Relaxed crystal structures

Cs4Li4CrMo3O16 (P-43m), relaxed in r2SCAN+rVV10:
{"group": "P-43m", "cell": {"a": 8.294}, "sites": [["Cr", "1a", 0, 0, 0], ["Mo", "3c", 0, 0.5, 0.5], ["Li", "4e", 0.2453, 0.2453, 0.2453], ["Cs", "1b", 0.5, 0.5, 0.5], ["Cs", "3d", 0.5, 0, 0], ["O", "4e", 0.114, 0.114, 0.114], ["O", "12i", 0.377, 0.377, 0.1218]]}

Mo2Sb2O11 (R32), relaxed in r2SCAN+rVV10:
{"group": "R32", "cell": {"a": 5.262, "c": 26.837}, "sites": [["Sb", "6c", 0, 0, 0.1309], ["Mo", "6c", 0, 0, 0.3945], ["O", "6c", 0, 0, 0.3317], ["O", "9e", 0.6339, 0, 0.5], ["O", "18f", 0.2651, 0.9508, 0.0825]]}

CsNaMoO4 (F-43m), relaxed in r2SCAN+rVV10:
{"group": "F-43m", "cell": {"a": 9.013}, "sites": [["Mo", "4a", 0, 0, 0], ["Na", "4c", 0.25, 0.25, 0.25], ["Cs", "4b", 0.5, 0.5, 0.5], ["O", "16e", 0.1129, 0.1129, 0.1129]]}
